Relaxed point defects in TaMoB2 (Amm2)

Each is one defect in a periodic cell, named by the atoms that it adds and removes. Nearby atoms may have rearranged, and its site needn't be the most stable one. Unless it was free, the lattice is the bulk crystal's, which may come from another functional.

Cu in place of one Ta atom (B36CuMo18Ta17), relaxed in r2SCAN:
72
Lattice="3.1174 3.2247 -8.557 0 9.6741 0 9.3521 -3.2247 0" pbc="T T T"
B 10.91 4.836 -8.057
B 4.675 8.062 -8.054
B 7.792 1.613 -8.049
B 10.929 1.596 -8.048
B 4.651 4.823 -8.042
B 7.781 4.835 -8.048
B 7.804 8.062 -8.049
B 10.935 8.075 -8.045
B 4.654 11.301 -8.043
Cu 3.119 3.223 -7.29
Ta 6.213 3.224 -7.3
Ta 9.355 3.224 -7.314
Ta 9.356 6.449 -7.316
Ta 3.117 6.451 -7.307
Ta 6.232 6.451 -7.315
Ta 3.12 9.675 -7.305
Ta 6.232 9.675 -7.318
Ta 9.371 9.676 -7.298
Mo 4.679 1.608 -5.511
Mo 7.795 1.614 -5.522
Mo 10.909 1.616 -5.516
Mo 4.674 4.84 -5.511
Mo 7.795 4.834 -5.524
Mo 10.912 4.841 -5.514
Mo 4.674 8.06 -5.511
Mo 7.79 8.065 -5.525
Mo 10.911 8.055 -5.514
B 9.354 -0.002 -4.804
B 3.118 3.225 -4.787
B 6.235 3.225 -4.8
B 9.363 3.218 -4.802
B 3.116 6.447 -4.799
B 6.226 6.439 -4.8
B 9.36 6.459 -4.8
B 3.118 9.678 -4.797
B 6.225 9.683 -4.799
B 7.789 -0.002 -3.782
B 1.568 3.222 -3.796
B 4.667 3.225 -3.79
B 7.797 3.226 -3.782
B 1.561 6.444 -3.778
B 4.673 6.443 -3.78
B 7.796 6.449 -3.786
B 1.557 9.68 -3.78
B 4.673 9.679 -3.777
Ta 9.349 -1.608 -3.025
Ta 3.119 1.614 -3.021
Ta 6.241 1.614 -3.027
Ta 9.352 1.61 -3.035
Ta 3.111 4.835 -3.021
Ta 6.237 4.842 -3.029
Ta 9.352 4.835 -3.027
Ta 3.115 8.063 -3.021
Ta 6.235 8.06 -3.033
Mo 4.666 -0.002 -1.231
Mo 7.795 -0.013 -1.241
Mo 1.558 3.215 -1.241
Mo 4.677 3.224 -1.238
Mo 7.794 3.232 -1.242
Mo 7.796 6.448 -1.231
Mo 1.557 6.463 -1.242
Mo 4.686 6.451 -1.231
Mo 1.557 9.674 -1.227
B 6.243 -1.612 -0.518
B 9.352 -1.64 -0.487
B 3.107 1.612 -0.515
B 6.235 1.612 -0.522
B 9.353 1.613 -0.521
B 3.118 4.838 -0.521
B 6.247 4.838 -0.517
B 9.353 4.866 -0.485
B 3.109 8.062 -0.515

Cu in place of one Mo atom (B36CuMo17Ta18), relaxed in r2SCAN:
72
Lattice="3.1174 3.2247 -8.557 0 9.6741 0 9.3521 -3.2247 0" pbc="T T T"
B 4.687 4.834 -8.058
B 7.796 4.843 -8.081
B 10.905 4.832 -8.055
B 4.68 8.066 -8.057
B 7.793 8.055 -8.085
B 10.899 8.064 -8.055
B 7.794 1.609 -8.043
B 10.916 1.614 -8.048
B 4.669 11.284 -8.049
Ta 3.116 3.226 -7.306
Ta 6.235 3.224 -7.307
Ta 9.355 3.225 -7.305
Ta 3.132 6.451 -7.306
Ta 6.253 6.452 -7.332
Ta 9.332 6.45 -7.328
Ta 3.1 9.674 -7.305
Ta 6.232 9.673 -7.306
Ta 9.354 9.675 -7.305
Mo 4.679 1.603 -5.524
Mo 7.791 1.617 -5.509
Mo 10.908 1.616 -5.516
Mo 4.677 4.84 -5.529
Mo 7.79 4.823 -5.519
Mo 10.909 4.833 -5.513
Mo 4.678 8.063 -5.519
Mo 7.796 8.073 -5.516
Mo 10.914 8.06 -5.519
B 9.355 0.004 -4.79
B 3.12 3.226 -4.795
B 6.23 3.223 -4.791
B 9.35 3.223 -4.788
B 3.117 6.443 -4.793
B 6.238 6.444 -4.797
B 9.347 6.45 -4.801
B 3.122 9.68 -4.792
B 6.235 9.683 -4.79
B 7.785 0.01 -3.762
B 1.56 3.224 -3.767
B 4.675 3.224 -3.822
B 7.79 3.224 -3.763
B 1.564 6.439 -3.765
B 4.677 6.45 -3.773
B 7.787 6.439 -3.773
B 1.563 9.682 -3.772
B 4.677 9.672 -3.767
Ta 9.354 -1.616 -3.031
Ta 3.128 1.616 -3.019
Ta 6.223 1.619 -3.012
Ta 9.351 1.613 -3.025
Ta 3.127 4.834 -3.018
Ta 6.223 4.837 -3.018
Ta 9.349 4.841 -3.029
Ta 3.112 8.063 -3.032
Ta 6.242 8.059 -3.032
Mo 4.681 -0.048 -1.24
Mo 7.815 -0.008 -1.231
Mo 1.585 3.225 -1.233
Cu 4.673 3.227 -1.199
Mo 7.77 3.221 -1.234
Mo 1.538 6.458 -1.229
Mo 4.672 6.495 -1.244
Mo 7.798 6.46 -1.234
Mo 1.556 9.665 -1.236
B 6.246 -1.612 -0.508
B 9.361 -1.619 -0.517
B 3.131 1.604 -0.529
B 6.23 1.603 -0.521
B 9.352 1.612 -0.511
B 3.125 4.848 -0.526
B 6.224 4.847 -0.526
B 9.344 4.845 -0.516
B 3.107 8.061 -0.51

Cu in place of one B atom (B35CuMo18Ta18), relaxed in r2SCAN:
72
Lattice="3.1174 3.2247 -8.557 0 9.6741 0 9.3521 -3.2247 0" pbc="T T T"
B 10.908 1.618 -8.055
B 4.68 4.843 -8.056
B 7.788 4.838 -8.058
B 10.91 4.837 -8.06
B 4.68 8.064 -8.058
B 7.807 8.063 -8.059
B 10.912 8.059 -8.057
B 4.683 11.282 -8.051
B 7.795 1.613 -8.046
Ta 3.121 3.227 -7.369
Ta 6.223 3.227 -7.302
Ta 9.342 3.234 -7.308
Ta 9.353 6.445 -7.312
Ta 3.118 6.454 -7.305
Ta 6.243 6.459 -7.313
Ta 3.119 9.674 -7.307
Ta 6.249 9.67 -7.309
Ta 9.368 9.676 -7.301
Mo 4.741 1.513 -5.544
Mo 7.797 1.612 -5.507
Mo 10.854 1.713 -5.544
Mo 7.804 4.845 -5.514
Mo 10.91 4.839 -5.51
Mo 4.742 4.942 -5.546
Mo 10.855 7.966 -5.545
Mo 4.687 8.063 -5.509
Mo 7.792 8.06 -5.514
Cu 3.122 3.228 -4.873
B 9.365 0.002 -4.797
B 6.231 3.227 -4.797
B 9.342 3.244 -4.789
B 9.345 6.436 -4.788
B 3.121 6.452 -4.797
B 6.252 6.469 -4.786
B 3.121 9.675 -4.795
B 6.253 9.658 -4.788
B 7.796 -0.004 -3.77
B 7.794 3.23 -3.771
B 1.554 6.46 -3.768
B 4.686 6.461 -3.771
B 7.796 6.451 -3.768
B 1.555 9.664 -3.77
B 4.685 9.664 -3.77
B 1.498 3.226 -3.689
B 4.744 3.225 -3.69
Ta 9.347 -1.619 -3.024
Ta 3.118 1.57 -2.993
Ta 6.242 1.606 -3.023
Ta 9.347 1.624 -3.023
Ta 6.248 4.849 -3.024
Ta 9.35 4.841 -3.019
Ta 3.124 4.883 -2.992
Ta 3.12 8.063 -3.022
Ta 6.242 8.064 -3.015
Mo 4.682 0 -1.234
Mo 7.798 0.002 -1.233
Mo 1.561 3.233 -1.23
Mo 4.683 3.227 -1.234
Mo 7.794 3.222 -1.235
Mo 1.562 6.448 -1.233
Mo 4.682 6.457 -1.235
Mo 7.792 6.454 -1.239
Mo 1.566 9.673 -1.244
B 6.24 -1.609 -0.511
B 9.359 -1.602 -0.527
B 3.119 1.617 -0.515
B 6.235 1.613 -0.524
B 9.356 1.615 -0.522
B 3.126 4.839 -0.52
B 6.24 4.84 -0.519
B 9.354 4.83 -0.524
B 3.121 8.063 -0.512
